Relaxed point defects in CdMgTe2 (R3m)

Each is one defect in a periodic cell, named by the atoms that it adds and removes. Nearby atoms may have rearranged, and its site needn't be the most stable one. Unless it was free, the lattice is the bulk crystal's, which may come from another functional.

One interstitial H atom (Cd12HMg12Te24, charge +1), loosely relaxed in r2SCAN:
49
Lattice="-9.2155 2.6603 -7.5065 -2.3039 -9.311 -7.5065 -11.5193 1.3301 7.5065" pbc="T T T"
Te -11.5 -6.644 -12.116
Mg -11.538 -3.953 -11.282
Te -4.64 -7.927 -8.498
Te -16.109 -3.983 -8.482
Te -11.506 -4.007 -8.491
Te -6.896 -3.988 -8.487
Te -9.181 -0.074 -8.501
Cd -13.816 -5.316 -7.519
Cd -9.198 -5.312 -7.517
Cd -4.606 -5.275 -7.454
Cd -11.537 -1.37 -7.507
Cd -6.865 -1.363 -7.452
Cd -16.119 -1.326 -7.494
Cd -18.291 -5.427 -7.413
Cd -9.77 2.327 -7.295
Te -13.847 -5.291 -4.674
Te -9.224 -5.326 -4.676
Te -16.116 -1.321 -4.661
Te -11.504 -1.314 -4.668
Te -13.799 2.659 -4.665
Te -18.426 -5.322 -4.613
Te -4.627 -5.315 -4.636
Te -6.908 -1.353 -4.635
Te -20.729 -1.33 -4.625
Mg -11.567 -6.669 -3.938
Mg -16.111 -6.669 -3.8
Mg -6.926 -6.664 -3.78
Mg -9.228 -2.667 -3.782
Mg -4.599 -2.661 -3.756
Mg -18.403 -2.644 -3.776
Mg -13.807 -2.633 -3.792
Mg -16.098 1.335 -3.794
Mg -6.887 1.289 -3.768
Mg -11.523 1.323 -3.732
H -10.04 -5.834 -1.828
Te -11.331 -6.549 -1.018
Te -4.594 -2.656 -0.966
Te -13.834 -2.65 -0.989
Te -9.192 -2.641 -0.979
Te -16.121 1.307 -0.99
Te -11.518 1.331 -0.951
Te -6.913 1.344 -0.978
Cd -13.82 -0.002 0.008
Cd -9.208 0.01 -0.005
Cd -4.642 0 0.002
Cd -11.526 -3.825 0.077
Te -13.828 -0.006 2.846
Te -9.204 -0.025 2.837
Mg -11.524 -1.314 3.703

One interstitial H atom (Cd12HMg12Te24, atomic moments summing to 0.5 μB), relaxed in r2SCAN:
49
Lattice="-9.2155 2.6603 -7.5065 -2.3039 -9.311 -7.5065 -11.5193 1.3301 7.5065" pbc="T T T"
Te -11.536 -6.668 -12.065
Mg -11.52 -3.974 -11.28
Te -4.636 -7.986 -8.464
Te -16.141 -4.006 -8.469
Te -11.544 -3.991 -8.487
Te -6.877 -3.967 -8.522
Te -9.235 -0.017 -8.465
Cd -9.198 -5.311 -7.632
Cd -18.443 -5.332 -7.47
Cd -13.832 -5.324 -7.453
Cd -4.617 -5.327 -7.493
Cd -11.542 -1.344 -7.489
Cd -6.923 -1.328 -7.495
Cd -9.351 2.587 -7.377
Te -9.143 -5.288 -4.786
Te -4.608 -5.322 -4.655
Te -16.111 -1.33 -4.672
Te -6.907 -1.34 -4.657
Te -18.401 -5.338 -4.629
Te -13.752 -5.343 -4.607
Te -20.724 -1.31 -4.627
Te -11.521 -1.339 -4.645
Te -13.826 2.651 -4.643
Mg -16.08 -6.661 -3.762
Mg -6.913 -6.652 -3.774
Mg -18.41 -2.66 -3.807
Mg -13.823 -2.676 -3.769
Mg -9.21 -2.674 -3.775
Mg -4.603 -2.664 -3.77
Mg -16.136 1.324 -3.772
Mg -6.891 1.309 -3.771
Mg -11.377 -6.577 -3.659
Mg -11.547 1.306 -3.725
H -10.04 -5.814 -2.355
Te -13.827 -2.667 -0.965
Te -9.238 -2.66 -0.964
Te -4.619 -2.668 -0.971
Te -16.133 1.329 -0.969
Te -6.924 1.306 -0.979
Te -11.533 1.327 -0.931
Te -11.607 -6.701 -0.83
Cd -11.534 -3.995 0.039
Cd -6.935 -4 -0.008
Cd -13.843 -0.012 0.017
Cd -4.632 -0.015 0.021
Cd -9.229 0.002 0.052
Te -13.819 -0.007 2.861
Te -9.194 0.063 2.899
Mg -11.497 -1.297 3.744

One interstitial H atom (Cd25HMg25Te50, charge -1), relaxed in r2SCAN:
101
Lattice="-11.5193 -6.6507 7.5065 0 13.3014 7.5065 -11.5193 6.6507 -7.5065" pbc="T T T"
Cd -11.525 6.652 -7.477
Te -11.505 6.666 -4.636
Mg -13.813 5.335 -3.765
Mg -9.201 5.331 -3.779
Mg -11.508 9.33 -3.777
Te -11.483 1.345 -0.975
Te -2.292 1.349 -0.968
Te -13.801 5.339 -0.969
Te -9.177 5.306 -0.988
Te -4.615 5.308 -0.999
Te -16.105 9.347 -0.977
Te -6.903 9.32 -0.961
Te -11.52 9.362 -0.986
Te -9.235 13.311 -0.996
Te -11.504 17.302 -0.967
Te -20.729 1.338 -0.936
Te -16.083 1.34 -0.944
Te -6.888 1.404 -0.926
Te -18.406 5.358 -0.945
Te -13.754 13.296 -0.927
Cd -9.241 7.971 -0.058
Cd -18.403 0.016 0.015
Cd -13.766 0.001 0.015
Cd -9.178 0.028 0.031
Cd -4.595 0.028 0.027
Cd -20.711 4.012 0.018
Cd -16.102 4.008 0.013
Cd -11.487 4.01 0.002
Cd -18.406 8.033 0.013
Cd -13.798 8.007 0
Cd -16.089 11.998 0.03
Cd -13.799 15.966 0.027
Cd -6.893 4.037 0.184
Cd -11.475 11.973 0.184
Te -6.892 12.192 2.749
Te -11.493 3.976 2.842
Te -2.289 3.986 2.845
Te -9.372 7.898 2.758
Te -4.413 7.901 2.752
Te -13.832 8.019 2.84
Te -9.217 15.989 2.846
Te -18.408 0.017 2.855
Te -13.781 0.016 2.86
Te -9.177 0.051 2.878
Te -4.591 0.058 2.876
Te -20.709 4.011 2.86
Te -16.106 4.006 2.853
Te -18.403 8.017 2.858
Te -16.067 11.989 2.878
Te -13.772 15.961 2.876
Te -6.896 4.259 2.984
Te -11.29 11.865 2.985
Mg -16.092 -1.316 3.717
Mg -11.478 -1.321 3.739
Mg -18.409 2.676 3.746
Mg -13.793 2.676 3.724
Mg -9.117 2.744 3.727
Mg -4.669 2.759 3.721
Mg -20.711 6.684 3.72
Mg -16.106 6.674 3.722
Mg -18.405 10.681 3.739
Mg -13.708 10.692 3.729
Mg -11.472 14.544 3.722
Mg -6.879 -1.284 3.765
Mg -11.598 6.613 3.769
Mg -2.186 6.622 3.772
Mg -16.076 14.646 3.765
Mg -6.882 14.758 3.773
Mg -6.891 7.344 3.896
Mg -8.62 10.328 3.891
Mg -5.155 10.335 3.887
H -6.883 9.334 4.286
Te -11.498 -1.308 6.538
Te -13.8 2.711 6.517
Te -9.199 2.694 6.533
Te -16.074 6.652 6.516
Te -13.789 10.645 6.536
Te -18.405 10.655 6.538
Te -11.544 6.639 6.575
Te -6.887 6.698 6.625
Te -9.171 10.65 6.622
Te -4.604 10.65 6.62
Cd -16.083 1.322 7.441
Cd -18.418 5.368 7.439
Cd -13.819 -2.628 7.512
Cd -11.518 1.362 7.503
Cd -9.207 5.35 7.535
Cd -20.71 9.307 7.513
Cd -16.102 9.301 7.504
Cd -11.491 9.306 7.534
Cd -13.829 5.32 7.684
Cd -6.887 9.334 7.669
Te -11.473 1.371 10.345
Te -16.072 9.339 10.347
Te -9.227 5.331 10.386
Te -11.524 9.304 10.384
Te -14.012 5.217 10.485
Te -6.888 9.33 10.498
Mg -11.596 4.042 11.236
Mg -13.821 7.896 11.236
Mg -9.217 7.987 11.274
